Relaxed structures: amorphous SiO2/HfO2 with an oxide layer of 50% Nd and 50% Rb

Each slab has the added oxide between SiO2 below and HfO2 above. Learned potentials melted, quenched and relaxed it. DFT then relaxed only its middle, for up to 12 steps.

A slab (Hf24Nd4O104Rb4Si24), relaxed in r2SCAN:
160
Lattice="10.5 0 0 0 10.5 0 0 0 29" pbc="T T F"
O 10.174 3.996 5.059
O 0.719 6.55 5.127
O 10.313 9.225 5.22
O 7.575 3.194 5.361
O 2.319 4.42 5.438
O 6.128 1.006 5.537
O 9.475 1.37 5.45
O 4.923 3.544 5.712
Si 0.816 5 5.691
Si 9.132 2.937 5.768
Si 0.765 8.012 5.83
O 2.261 8.677 5.891
Si 6.217 2.586 6.038
O 4.152 6.164 5.98
Si 10.264 0.127 6.104
O 5.412 8.695 6.114
Si 3.755 4.588 6.21
O 3.888 0.28 6.29
O 1.303 0.606 6.32
Si 5.433 10.312 6.431
Si 2.505 10.096 6.693
Si 4.936 7.294 6.856
O 0.504 5.069 7.289
O 6.242 6.45 7.303
O 9.269 3.171 7.372
O 0.287 7.834 7.375
O 9.679 10.195 7.567
O 6.409 2.52 7.663
O 8.171 8.088 7.724
O 3.454 4.271 7.774
O 6.099 10.469 7.914
Si 9.619 8.668 8.125
Si 9.75 4.507 8.157
O 4.032 7.667 8.16
O 8.523 5.543 8.283
Si 7.463 6.754 8.296
O 2.544 9.824 8.285
Si 6.594 1.3 8.725
Rb 2.205 1.974 9.069
O 2.103 6.797 9.119
Si 2.862 8.267 9.054
Si 2.98 5.297 9.208
O 8.078 1.391 9.268
O 9.756 3.648 9.643
O 9.911 8.895 9.73
O 4.443 5.711 9.838
O 6.911 6.878 9.778
O 5.49 1.494 9.864
O 2.069 4.352 10.035
Si 9.091 2.225 10.225
O 10.209 1.072 10.492
O 3.303 8.722 10.521
Si 5.673 6.306 10.707
Si 10.217 9.976 11.016
O 3.615 0.664 11.416
Si 4.986 1.5 11.389
O 1.285 9.921 11.392
O 6.335 5.016 11.484
O 8.323 2.532 11.612
O 5.443 7.457 11.749
Si 2.841 9.743 11.716
O 4.602 3.013 11.786
Rb 9.183 6.609 11.774
O 6.208 0.961 12.335
O 9.364 9.572 12.287
Rb 1.222 3.559 12.413
Si 5.513 4.123 12.555
Si 7.443 1.952 12.899
O 3.17 9.357 13.215
O 6.633 3.298 13.4
O 4.546 5.053 13.439
O 0.249 5.759 13.688
Nd 5.232 8.472 13.69
O 8.333 1.359 14.043
O 2.943 3.201 14.55
Nd 9.169 9.812 14.729
Si 3.741 4.578 14.829
O 7.011 9.133 14.779
O 2.639 5.802 15.088
Si 0.909 5.901 15.11
Rb 8.145 4.218 15.574
O 0.781 7.41 15.815
O 4.969 7.756 15.782
O 4.92 4.377 15.884
Nd 2.508 1.573 16.039
O 0.435 0.592 16.078
O 0.441 4.745 16.147
O 8.675 7.943 16.293
Nd 2.919 7.721 16.73
Hf 6.716 8.076 16.732
O 6.611 6.008 17.454
O 6.546 9.979 17.522
O 3.675 10.261 17.461
O 3.937 2.531 17.725
O 1.34 2.645 17.685
O 6.496 2.643 17.729
Hf 10.157 7.835 17.719
O 9.295 2.711 17.843
O 3.806 5.889 17.781
O 9.271 9.829 17.842
Hf 5.295 4.478 17.884
O 9.223 5.952 17.864
Hf 10.456 1.004 18.054
Hf 0.101 4.436 18.133
O 1.323 9.062 18.091
Hf 5.375 0.988 18.167
O 1.177 6.444 18.296
O 6.901 7.976 18.96
Hf 2.662 2.633 19.333
Hf 7.871 2.725 19.342
Hf 7.823 6.14 19.263
Hf 7.896 9.727 19.317
Hf 2.733 9.786 19.288
Hf 2.727 5.959 19.427
O 1.47 0.899 19.455
O 6.709 4.449 19.493
O 1.497 4.283 19.607
O 3.506 7.917 19.642
O 6.726 0.925 19.66
O 9.315 7.918 19.723
O 4.053 0.91 19.808
O 9.242 0.968 19.804
O 4.051 4.302 19.766
O 9.25 4.366 19.827
O 2.836 2.659 21.455
O 8.087 2.661 21.46
O 2.827 6.145 21.458
O 8.077 6.145 21.46
O 2.834 9.649 21.457
O 8.086 9.649 21.458
O 0.11 2.651 21.65
O 0.111 9.646 21.646
O 5.361 2.654 21.653
O 0.104 6.147 21.654
O 5.353 6.153 21.659
O 5.356 9.65 21.654
Hf 4.246 0.904 21.942
Hf 9.497 0.898 21.94
Hf 4.24 4.402 21.945
Hf 9.487 4.398 21.946
Hf 4.24 7.901 21.945
Hf 9.492 7.896 21.942
Hf 1.578 2.65 23.038
Hf 6.829 2.653 23.042
Hf 1.573 6.146 23.042
Hf 6.824 6.151 23.046
Hf 1.576 9.646 23.038
Hf 6.827 9.65 23.04
O 2.868 0.902 23.406
O 8.12 0.903 23.407
O 2.864 4.399 23.416
O 8.114 4.402 23.421
O 2.865 7.898 23.413
O 8.117 7.899 23.411
O 0.429 0.896 23.465
O 5.68 0.902 23.468
O 0.422 4.397 23.472
O 5.673 4.402 23.474
O 0.425 7.899 23.47
O 5.675 7.905 23.475

A slab (Hf24Nd4O104Rb4Si24), relaxed in r2SCAN:
160
Lattice="10.5 0 0 0 10.5 0 0 0 30" pbc="T T F"
O 3.506 0.895 5.408
O 6.03 0.002 5.536
O 8.492 1.073 5.637
O 0.724 1.404 5.559
O 3.828 8.836 5.848
Si 4.524 10.298 6.072
Si 2.151 1.126 6.291
Si 9.848 1.529 6.416
O 1.508 7.546 6.409
Si 7.138 0.727 6.481
O 4.62 3.964 6.521
O 7.426 4.479 6.465
O 1.972 4.996 6.618
O 9.909 5.659 6.699
O 9.697 3.078 6.823
Si 2.565 8.672 6.892
O 1.912 10.171 7.013
O 6.497 2.115 7.052
Si 6.124 3.7 7.124
Si 0.924 6.165 7.083
O 2.488 2.455 7.187
Si 3.104 3.962 7.188
Si 8.919 4.444 7.171
O 4.598 0.019 7.71
O 9.974 0.565 7.729
O 7.571 10.186 7.665
O 3.237 8.404 8.366
Si 8.942 10.105 8.547
O 6.092 4.233 8.667
O 3.309 4.565 8.653
O 0.801 6.593 8.652
O 8.658 4.427 8.789
O 9.435 8.549 8.782
Si 4.135 9.627 8.995
Si 0.032 7.669 9.613
Si 7.364 4.062 9.67
O 5.5 9.364 9.768
Rb 0.677 2.149 9.853
O 3.063 10.332 9.979
O 8.901 0.165 10.094
O 7.348 2.517 10.16
O 0.92 8.9 10.164
Si 3.241 4.612 10.3
O 5.879 7.111 10.611
O 3.274 3.035 10.771
O 1.872 5.3 10.762
O 10.037 6.74 10.844
O 7.182 4.972 10.945
O 5.117 1.16 11.035
Si 2.075 9.576 11.029
Si 5.98 8.61 11.11
O 4.462 5.189 11.173
O 10.087 4.044 11.275
Si 6.539 1.894 11.406
O 7.546 8.902 11.436
Si 0.379 5.38 11.493
Si 5.927 5.806 11.568
Si 8.507 10.212 11.658
Si 4.254 2.32 11.844
O 2.743 8.404 11.906
O 1.624 0.312 11.985
O 7.581 0.966 12.194
O 5.706 3.008 12.324
O 5.17 8.977 12.452
O 9.566 9.836 12.75
O 0.499 5.836 13.022
O 6.377 6.179 13.021
O 3.368 1.945 13.126
Si 3.768 8.626 13.191
Nd 8.622 7.188 13.326
Si 2.302 0.736 13.43
Rb 9.369 2.897 13.532
O 3.205 9.979 13.925
O 3.672 7.397 14.182
O 1.188 1.17 14.472
O 10.307 7.895 14.604
O 7.29 8.694 14.564
Nd 1.58 6.689 14.858
O 8.513 5.597 15.065
Nd 10.183 9.968 15.187
O 7.954 0.756 15.491
Rb 5.772 6.258 15.624
Si 7.307 9.703 15.779
O 0.836 4.691 15.866
Hf 9.531 4.788 16.441
O 1.409 9 16.481
O 5.92 10.232 16.494
Rb 2.51 2.482 16.625
O 5.415 2.993 16.825
O 8.489 9.139 16.814
Hf 6.874 1.679 17.026
O 8.543 3.093 17.132
O 3.747 5.482 18.295
O 9.709 5.297 18.413
Hf 1.477 9.301 18.357
O 10.247 0.062 18.514
O 3.025 0.212 18.476
O 7.203 0.249 18.557
Hf 5.067 4.069 18.587
O 6.827 5.224 18.635
O 6.875 7.992 18.6
Nd 4.933 9.253 18.658
O 10.478 7.975 18.939
Hf 8.619 9.048 18.863
O 6.657 2.668 19.026
O 2.866 8.002 18.984
Hf 8.316 3.91 19.11
O 4.06 2.746 19.556
O 1.359 2.312 19.88
Hf 3.399 6.378 20.066
Hf 10.174 6.396 20.145
Hf 10.402 1.098 20.224
Hf 3.056 1.253 20.192
Hf 6.717 6.649 20.172
Hf 6.981 1.15 20.302
O 8.779 2.355 20.29
O 8.519 7.617 20.428
O 5.012 7.665 20.382
O 5.107 0.191 20.543
O 5.086 5.101 20.612
O 1.524 5.645 20.573
O 8.557 5.102 20.716
O 1.478 10.288 20.695
O 8.53 10.303 20.671
O 3.294 1.071 22.335
O 6.797 1.072 22.337
O 10.299 1.073 22.331
O 3.285 6.323 22.328
O 6.79 6.322 22.323
O 10.3 6.322 22.327
O 3.297 3.795 22.528
O 6.801 3.797 22.525
O 10.299 3.796 22.53
O 3.292 9.046 22.529
O 6.794 9.046 22.52
O 10.293 9.047 22.523
Hf 1.547 4.913 22.816
Hf 5.047 4.912 22.809
Hf 8.55 4.911 22.812
Hf 1.543 10.164 22.816
Hf 5.044 10.164 22.819
Hf 8.545 10.164 22.815
Hf 3.298 2.326 23.919
Hf 6.8 2.329 23.919
Hf 10.299 2.325 23.919
Hf 3.29 7.574 23.913
Hf 6.792 7.576 23.908
Hf 10.293 7.578 23.913
O 1.546 1.033 24.291
O 5.047 1.034 24.292
O 8.552 1.033 24.289
O 1.55 3.475 24.346
O 5.051 3.476 24.339
O 8.548 3.476 24.346
O 1.544 6.284 24.29
O 5.04 6.283 24.278
O 8.543 6.285 24.279
O 1.539 8.726 24.343
O 5.045 8.723 24.341
O 8.54 8.726 24.34

A slab (Hf24Nd4O104Rb4Si24), relaxed in r2SCAN:
160
Lattice="10.5 0 0 0 10.5 0 0 0 29" pbc="T T F"
O 4.682 3.587 5.097
O 3.889 1.062 5.181
O 7.399 4.626 5.209
O 5.248 6.187 5.174
O 4.439 8.883 5.271
O 2.062 2.992 5.534
O 0.279 1.008 5.613
Si 5.783 4.693 5.592
Si 3.622 2.554 5.82
O 9.86 3.636 5.785
O 9.553 6.292 5.943
O 8.658 9.953 5.87
Si 5.192 7.603 5.969
Si 4.602 10.347 5.978
O 6.201 0.14 6.146
Si 0.587 2.57 6.106
Si 8.778 4.847 6.109
O 6.732 8.081 6.246
O 0.325 8.695 6.38
Si 10.162 10.208 6.411
Si 7.301 9.563 6.648
Si 10.303 7.266 7.034
O 5.727 4.439 7.185
O 4.367 7.405 7.339
O 3.867 2.398 7.439
O 4.069 10.345 7.523
O 0.714 2.523 7.721
O 8.222 4.952 7.656
O 1.017 6.368 7.65
O 10.142 0.188 7.965
Si 6.739 4.906 8.342
O 9.318 7.638 8.278
O 7.586 9.566 8.251
Si 4.22 1.172 8.465
Si 10.347 1.604 8.732
Si 4.479 6.776 8.813
O 5.989 6.193 8.929
O 3.221 5.756 8.993
O 5.676 1.408 9.175
O 8.982 2.383 9.154
Si 1.635 6.138 9.15
Si 8.486 8.624 9.214
O 6.893 3.933 9.59
O 3.204 0.989 9.715
O 1.454 7.592 9.889
O 0.599 1.285 10.107
O 1.021 4.96 10.081
O 4.402 7.788 10.067
O 9.711 9.161 10.142
Si 8.177 3.238 10.29
O 7.48 7.982 10.306
Si 6.128 1.28 10.745
Si 0.135 7.935 10.771
O 9.831 6.58 11.025
O 6.619 10.293 10.999
O 9.017 4.282 11.147
Si 3.451 0.678 11.303
O 7.362 2.195 11.251
Si 0.03 4.988 11.473
Si 7.062 8.876 11.585
O 3.689 9.653 11.63
O 4.799 1.562 11.663
Si 0.696 1.708 11.651
Si 4.226 8.109 11.675
Rb 3.342 4.435 11.85
O 0.574 3.248 11.955
O 2.212 1.279 12.17
O 0.516 8.685 12.168
O 5.792 8.195 12.307
O 10.188 0.729 12.531
O 3.355 7.115 12.526
O 8.343 9.142 12.581
O 0.638 5.543 12.871
Si 9.896 9.632 12.911
Rb 8.343 6.391 13.793
Nd 1.494 7.497 14.259
O 10.198 9.437 14.446
O 2.539 9.512 14.356
Rb 7.889 0.823 14.546
Nd 1.314 0.728 14.975
Rb 0.994 4.128 15.449
O 10.313 6.648 15.743
O 6.601 6.489 15.869
O 6.345 2.263 15.994
Nd 4.13 9.438 15.95
O 3.134 1.203 16.148
O 10.035 1.733 16.082
O 2.782 7.411 16.157
O 6.499 9.574 16.302
Nd 6.318 4.405 16.807
Hf 6.786 7.87 17.218
Hf 10.048 6.623 17.642
Hf 6.415 1.295 17.676
O 8.381 5.378 17.738
O 1.308 0.143 17.85
O 4.342 5.261 17.771
O 1.292 5.396 17.834
O 4.778 7.978 17.751
O 1.373 2.717 17.855
O 4.648 0.117 17.965
O 8.306 0.485 17.973
Hf 10.183 1.446 17.996
O 8.723 8.211 17.994
Hf 2.943 6.786 18.053
Hf 3.059 1.575 18.217
O 4.875 2.662 18.255
O 7.388 2.947 18.388
O 0.958 7.868 18.412
O 9.915 2.953 19.395
Hf 1.192 4.115 19.408
O 6.617 8.285 19.366
Hf 4.51 4.24 19.517
Hf 8.318 4.316 19.467
Hf 4.84 9.273 19.471
Hf 1.415 9.435 19.49
Hf 8.178 9.614 19.451
O 3.109 8.23 19.583
O 2.899 2.99 19.772
O 2.994 0.267 19.916
O 6.485 0.274 19.902
O 6.416 5.1 19.889
O 2.927 5.532 19.937
O 10.022 5.523 19.903
O 10.066 10.455 19.878
O 1.234 4.284 21.591
O 4.733 4.284 21.591
O 8.228 4.286 21.594
O 1.243 9.535 21.587
O 4.745 9.534 21.592
O 8.239 9.536 21.588
O 1.236 1.564 21.781
O 4.737 1.562 21.788
O 8.236 1.566 21.785
O 1.237 6.813 21.785
O 4.739 6.813 21.787
O 8.238 6.814 21.786
Hf 2.986 0.45 22.071
Hf 6.487 0.45 22.074
Hf 9.986 0.451 22.067
Hf 2.987 5.7 22.072
Hf 6.486 5.699 22.075
Hf 9.986 5.7 22.074
Hf 1.234 3.035 23.174
Hf 4.734 3.037 23.177
Hf 8.233 3.036 23.178
Hf 1.24 8.288 23.173
Hf 4.742 8.287 23.178
Hf 8.24 8.287 23.175
O 2.982 4.335 23.549
O 9.979 4.332 23.548
O 2.991 9.586 23.548
O 9.989 9.583 23.54
O 2.981 1.892 23.597
O 6.485 1.889 23.602
O 9.986 1.889 23.598
O 6.477 4.332 23.552
O 2.989 7.143 23.597
O 6.491 7.139 23.602
O 9.991 7.141 23.601
O 6.493 9.583 23.55

A slab (Hf24Nd4O104Rb4Si24), relaxed in r2SCAN:
160
Lattice="10.5 0 0 0 10.5 0 0 0 29" pbc="T T F"
O 6.951 3.549 5.007
O 6.337 0.711 5.076
O 8.089 6.135 5.332
O 4.456 2.57 5.377
O 9.718 8.455 5.389
Si 6.037 2.273 5.518
O 1.895 8.942 5.541
O 7.079 8.586 5.559
O 0.237 0.528 5.684
Si 8.378 7.651 5.924
O 2.039 2.406 6.014
Si 7.242 4.876 5.979
Si 0.393 9.435 5.982
O 4.548 9.423 6.048
Si 6.135 9.835 5.998
O 3.613 6.975 6.068
O 5.799 5.492 6.372
Si 3.227 8.515 6.396
O 9.952 2.892 6.505
Si 0.662 1.818 6.59
Si 3.451 2.865 6.633
O 0.088 5.623 6.747
O 3.433 4.455 6.915
Si 4.321 5.8 6.939
O 6.229 2.314 7.116
O 8.01 4.345 7.323
O 8.595 7.397 7.512
O 6.647 10.227 7.495
O 0.296 9.447 7.596
Si 10.088 6.689 7.694
Si 8.977 3.139 7.787
O 2.76 8.645 7.97
Si 6.831 1.205 8.116
O 3.767 2.085 8.05
O 0.946 1.65 8.2
O 8.358 1.677 8.218
O 4.397 6.359 8.435
Si 1.286 8.733 8.657
O 0.512 7.299 8.834
O 9.81 3.588 9.106
O 6.015 1.421 9.478
Si 4.416 1.828 9.538
Si 0.515 2.515 9.5
O 1.144 9.692 9.95
O 1.758 3.373 9.959
Si 3.937 6.679 9.977
O 4.36 3.223 10.34
Rb 7.714 5.299 10.385
O 2.917 7.828 10.371
O 3.778 0.656 10.458
O 10.335 1.488 10.536
O 3.164 5.42 10.689
O 5.391 6.942 10.704
Si 2.964 3.835 10.962
Si 0.182 10.458 10.99
O 9.3 9.642 11.156
O 7.622 7.752 11.6
O 5.615 9.537 11.55
Si 6.029 7.979 11.797
Si 4.372 0.078 11.902
O 10.233 7.244 11.979
Si 9.074 8.333 12.198
O 0.847 0.187 12.425
O 2.585 3.407 12.414
Nd 2.009 7.214 12.448
Rb 7.686 0.991 12.58
O 3.21 9.662 12.616
O 4.863 1.228 12.894
O 5.566 7.586 13.281
O 3.568 5.881 13.489
Si 1.925 10.173 13.547
O 8.843 8.914 13.658
O 1.387 8.779 14.124
Si 4.903 6.369 14.215
O 6.092 5.223 14.327
Nd 3.515 2.73 14.363
O 2.198 0.874 14.542
O 9.864 5.377 15.177
Rb 6.175 9.536 15.218
Rb 10.198 2.072 15.384
O 1.875 4.068 15.495
Hf 7.685 5.332 15.586
O 4.591 7.03 15.645
Nd 10.01 8.456 15.678
Si 0.797 5.235 15.943
O 1.414 6.75 16.007
O 8.023 7.254 16.06
O 8.091 3.589 16.229
O 8.847 10.303 16.294
O 3.75 9.457 16.424
O 3.639 2.095 16.649
Hf 3.126 7.552 16.934
Hf 2.886 0.315 17.527
O 0.654 4.685 17.502
O 6.696 5.438 17.452
O 3.282 5.473 17.628
O 1.557 9.097 17.597
Hf 2.569 3.568 17.697
O 1.39 1.796 17.76
O 6.748 1.82 17.888
O 6.76 9.067 17.885
O 9.248 1.985 17.953
Hf 8.144 0.245 18.053
Hf 7.793 7.224 18.07
O 9.476 8.267 18.189
Hf 8.068 3.62 18.279
O 8.929 5.621 18.583
O 4.131 7.729 18.719
O 4.303 0.228 18.958
O 4.11 3.278 19.015
Nd 5.013 5.456 19.166
Hf 0.489 8.976 19.332
Hf 0.179 1.838 19.388
Hf 5.488 1.902 19.404
Hf 0.197 5.23 19.434
Hf 5.471 9.034 19.41
O 9.597 0.04 19.467
O 1.571 3.669 19.736
O 1.614 0.163 19.845
O 6.684 3.619 19.823
O 9.523 3.557 19.782
O 1.171 7.074 19.809
O 6.657 7.257 19.817
O 6.748 0.177 19.924
O 0.318 1.898 21.51
O 5.566 1.898 21.517
O 0.318 5.399 21.512
O 5.567 5.398 21.518
O 0.318 8.897 21.512
O 5.568 8.897 21.517
O 2.845 1.893 21.712
O 8.093 1.893 21.713
O 2.845 5.393 21.711
O 8.094 5.394 21.712
O 2.846 8.893 21.709
O 8.095 8.892 21.713
Hf 1.733 0.143 21.996
Hf 6.982 0.142 22.002
Hf 1.732 3.643 21.995
Hf 6.981 3.643 22.001
Hf 1.732 7.143 21.995
Hf 6.981 7.143 22.001
Hf 4.318 1.892 23.102
Hf 9.57 1.892 23.096
Hf 4.317 5.392 23.101
Hf 9.569 5.393 23.097
Hf 4.317 8.892 23.1
Hf 9.57 8.891 23.099
O 0.365 0.147 23.469
O 3.173 0.143 23.524
O 5.613 0.145 23.474
O 8.425 0.142 23.524
O 0.365 3.644 23.468
O 3.172 3.644 23.523
O 5.613 3.645 23.475
O 8.425 3.643 23.523
O 0.365 7.146 23.47
O 3.172 7.143 23.522
O 5.613 7.146 23.475
O 8.424 7.142 23.526

A slab (Hf24Nd4O104Rb4Si24), relaxed in r2SCAN:
160
Lattice="10.5 0 0 0 10.5 0 0 0 30" pbc="T T F"
O 7.549 8.555 5.419
O 9.002 6.321 5.6
O 10.416 8.448 5.556
O 5.518 10.246 5.763
O 6.22 2.295 5.951
Si 8.935 7.883 5.96
O 3.552 1.296 6.061
O 8.865 1.651 6.144
O 2.024 6.709 6.213
O 2.268 9.375 6.172
O 0.997 1.225 6.289
Si 5.123 1.172 6.441
O 8.237 4.099 6.41
O 0.493 4.634 6.359
Si 1.264 8.144 6.46
Si 6.49 9.203 6.498
Si 9.44 5.14 6.629
Si 2.34 0.419 6.695
Si 7.66 2.62 6.663
Si 10.136 1.412 7.114
Si 1.809 5.321 7.079
O 3.163 4.462 7.381
O 5.609 8.139 7.353
O 7.305 10.165 7.546
O 8.773 8.165 7.569
O 9.89 0.076 7.992
O 0.75 8.021 8.009
O 5.156 1.197 8.079
O 10.246 2.674 8.142
O 9.471 5.821 8.106
O 2.434 0.303 8.305
O 7.465 2.416 8.267
Si 8.641 9.618 8.271
O 1.423 5.681 8.632
O 5.323 3.706 8.779
Si 4.047 4.688 8.773
O 4.529 6.225 8.785
Si 0.167 6.698 8.805
Si 5.025 7.752 8.829
Si 6.013 2.256 8.976
O 3.753 8.69 9.246
Si 2.952 10.039 9.628
Si 9.989 3.095 9.662
O 8.408 9.495 9.845
O 6.274 7.835 9.88
O 3.236 4.355 10.128
O 8.908 4.002 10.216
O 10.27 7.149 10.273
O 4.018 0.391 10.476
O 6.131 1.796 10.53
O 0.594 2.38 10.523
O 1.643 9.781 10.532
Si 7.295 8.738 10.754
Si 5.346 0.6 11.355
O 6.393 9.852 11.473
Si 3.168 4.328 11.781
Si 9.818 7.465 11.794
O 8.203 7.858 11.787
Si 1.026 2.373 12.116
O 2.573 2.807 12.136
Rb 7.135 4.666 12.101
Si 1.315 9.877 12.125
O 1.895 5.308 12.248
O 0.196 8.701 12.395
O 0.705 0.839 12.537
O 4.49 4.723 12.513
O 9.922 6.108 12.656
O 4.912 0.84 12.873
O 0.13 3.478 12.913
O 2.696 9.681 12.915
Si 0.591 5.058 13.214
Si 3.867 10.473 13.847
Rb 3.588 6.412 14.621
O 4.551 9.233 14.614
O 0.814 5.318 14.753
O 3.189 0.927 14.905
Rb 7.231 9.408 15.204
O 0.648 10.325 16.321
Nd 2.829 9.47 16.365
Rb 4.448 2.588 16.722
O 8.853 7.555 16.866
Nd 0 5.586 16.974
Nd 0.19 1.931 17.224
O 9.027 3.669 17.163
O 1.139 7.63 17.181
O 8.701 0.163 17.361
Hf 10.102 9.014 17.425
O 1.727 3.78 17.494
O 3.722 7.642 17.533
O 3.232 0.478 17.914
Hf 8.17 3.76 18.995
O 9.126 5.573 18.997
Nd 7.584 7.267 18.987
Hf 2.458 7.379 18.953
O 9.338 1.988 19.094
O 6.746 2.069 19.139
O 6.487 5.126 19.056
O 1.1 9.226 19.139
O 6.427 9.398 19.116
O 1.108 5.706 19.164
O 9.099 9.006 19.209
Hf 7.987 0.322 19.265
O 1.437 1.975 19.4
Hf 2.317 4.011 19.417
Hf 2.553 0.16 19.708
O 3.539 5.776 19.758
O 4.176 3.362 19.991
O 3.492 8.767 20.073
Hf 5.285 5.336 20.626
O 4.166 0.571 20.786
Hf 10.436 2.034 20.831
Hf 5.527 2.075 20.775
O 9.261 3.803 20.792
Hf 10.28 5.681 20.782
Hf 5.299 9.238 20.758
O 9.262 0.314 20.924
Hf 10.337 8.967 20.861
O 6.035 7.257 20.974
O 9.09 7.287 21.008
O 1.301 3.877 21.202
O 1.184 7.348 21.224
O 1.244 0.27 21.336
O 6.627 0.329 21.271
O 6.458 3.804 21.344
O 0.072 2.075 22.917
O 5.32 2.071 22.927
O 0.073 5.567 22.916
O 5.321 5.568 22.926
O 0.076 9.067 22.916
O 5.325 9.068 22.925
O 2.6 2.063 23.118
O 7.847 2.067 23.122
O 2.6 5.563 23.121
O 7.849 5.566 23.122
O 2.602 9.064 23.115
O 7.85 9.066 23.117
Hf 1.49 0.312 23.401
Hf 6.737 0.315 23.41
Hf 1.486 3.813 23.404
Hf 6.735 3.817 23.412
Hf 1.489 7.312 23.401
Hf 6.738 7.316 23.41
Hf 4.071 2.062 24.511
Hf 9.325 2.066 24.504
Hf 4.072 5.562 24.511
Hf 9.326 5.564 24.505
Hf 4.072 9.062 24.508
Hf 9.326 9.065 24.502
O 0.12 0.318 24.87
O 2.925 0.311 24.932
O 5.368 0.316 24.882
O 8.18 0.315 24.932
O 0.118 3.818 24.878
O 2.924 3.811 24.933
O 5.365 3.817 24.885
O 8.178 3.816 24.935
O 0.12 7.315 24.873
O 2.925 7.314 24.932
O 5.367 7.315 24.881
O 8.179 7.317 24.933

A slab (Hf24Nd4O104Rb4Si24), relaxed in r2SCAN:
160
Lattice="10.5 0 0 0 10.5 0 0 0 29" pbc="T T F"
O 5.884 4.93 5.026
O 6.747 2.186 5.112
O 7.482 9.965 5.178
O 4.007 6.961 5.311
O 6.456 7.503 5.324
O 4.28 2.982 5.475
O 2.08 8.963 5.519
O 2.395 1.121 5.594
O 1.597 6.34 5.648
Si 5.82 3.424 5.682
O 1.711 3.65 5.678
Si 5.43 6.338 5.754
Si 7.099 0.85 5.979
Si 2.645 7.499 6
O 8.898 7.745 6.037
Si 7.484 8.54 5.99
Si 2.865 2.581 6.115
O 9.919 5.189 6.098
Si 1.023 4.974 6.289
Si 1.762 10.338 6.349
O 0.201 0.15 6.678
O 5.765 0.5 6.878
Si 9.241 6.435 6.927
O 8.332 1.097 6.998
O 6.34 3.605 7.223
O 5.428 6.012 7.369
O 7.07 8.876 7.538
O 7.943 5.783 7.618
O 2.886 7.628 7.605
O 3.097 2.569 7.714
Si 9.657 0.679 7.809
O 2.472 10.2 7.793
O 1.308 4.886 7.891
Si 6.574 5.019 8.005
O 10.321 6.966 8.048
Si 6.027 9.979 8.129
Si 3.154 8.936 8.527
O 10.076 2.051 8.603
O 4.735 9.194 8.657
O 9.623 9.936 8.853
Si 0.557 5.844 8.957
O 5.105 2.083 9.261
Si 3.523 2.348 9.255
O 6.695 0.133 9.442
O 6.452 5.142 9.608
O 9.799 5.102 9.673
O 7.622 2.529 9.907
O 2.687 1.149 9.96
O 2.653 8.921 10.033
Si 9.189 2.092 10.082
O 1.538 6.322 10.135
Si 6.307 1.544 10.224
O 3.317 3.651 10.218
Si 9.728 9.841 10.489
Si 2.285 10.324 10.797
O 8.985 0.723 10.925
O 9.182 8.501 11.115
O 0.718 10.211 11.051
O 9.984 3.043 11.152
Si 9.608 4.612 11.182
Si 6.618 5.384 11.208
Rb 5.472 8.933 11.31
O 5.79 1.33 11.71
Si 3.811 4.011 11.726
O 8.088 4.75 11.679
O 5.362 4.522 11.823
Si 1.58 6.186 11.759
O 6.68 6.772 11.956
O 2.8 5.198 12.208
O 0.116 5.431 12.176
O 3.098 10.3 12.162
O 1.723 7.504 12.572
O 3.65 2.865 12.83
Nd 8.623 7.73 13.115
Hf 4.142 1.005 13.455
O 7.427 9.635 13.563
Rb 6.998 3.358 13.956
O 4.737 9.3 13.988
Nd 1.944 9.118 14.12
Rb 1.243 3.203 14.275
O 10.171 8.975 14.3
Rb 4.761 6.555 14.5
O 2.582 0.836 14.591
Si 6.14 9.869 14.563
O 5.767 0.964 14.69
O 7.343 5.682 15.392
Nd 9.002 10.46 15.53
O 6.841 9.247 15.903
O 8.228 2.076 15.995
O 2.345 8.028 16.045
O 2.741 3.378 16.734
O 0.393 0.242 17.344
Hf 7.12 5.725 17.255
Nd 1.767 5.493 17.546
O 5.643 7.167 17.524
Hf 7.185 1.893 17.625
O 0.391 3.535 17.566
O 6.194 3.752 17.583
O 0.302 7.36 17.603
O 8.184 7.441 17.578
O 8.278 0.022 17.686
O 5.775 0.377 17.69
Hf 1.682 8.929 17.678
Hf 1.895 1.975 17.797
O 2.921 0.077 18.009
Hf 6.941 8.976 17.972
O 8.646 5.237 18.628
O 3.564 5.266 18.826
O 2.875 7.826 18.764
O 8.598 2.122 19.039
O 3.417 2.262 19.143
Hf 9.578 7.21 19.107
Hf 9.73 0.178 19.154
Hf 4.502 0.456 19.18
Hf 9.839 3.73 19.198
Hf 4.847 3.767 19.15
Hf 4.563 7.035 19.217
O 8.451 8.962 19.52
O 0.649 1.896 19.602
O 0.544 5.477 19.622
O 5.555 8.99 19.556
O 0.539 9.082 19.572
O 5.899 1.992 19.66
O 5.945 5.47 19.694
O 4.688 0.238 21.29
O 9.937 0.24 21.288
O 4.684 3.727 21.292
O 9.933 3.728 21.298
O 4.686 7.228 21.286
O 9.935 7.226 21.288
O 1.961 0.231 21.479
O 7.211 0.234 21.486
O 1.958 3.727 21.492
O 7.209 3.731 21.495
O 1.957 7.224 21.477
O 7.208 7.232 21.483
Hf 0.842 1.978 21.778
Hf 6.093 1.982 21.78
Hf 0.841 5.475 21.777
Hf 6.093 5.48 21.775
Hf 0.846 8.978 21.765
Hf 6.096 8.982 21.773
Hf 3.427 0.228 22.869
Hf 8.681 0.232 22.873
Hf 3.429 3.726 22.875
Hf 8.677 3.73 22.881
Hf 3.426 7.225 22.865
Hf 8.677 7.231 22.87
O 4.717 1.98 23.249
O 4.717 5.479 23.241
O 9.968 5.482 23.249
O 4.717 8.979 23.237
O 9.969 8.982 23.232
O 2.278 1.974 23.304
O 7.529 1.98 23.309
O 9.969 1.977 23.252
O 2.279 5.481 23.301
O 7.528 5.486 23.303
O 2.279 8.976 23.29
O 7.53 8.981 23.301
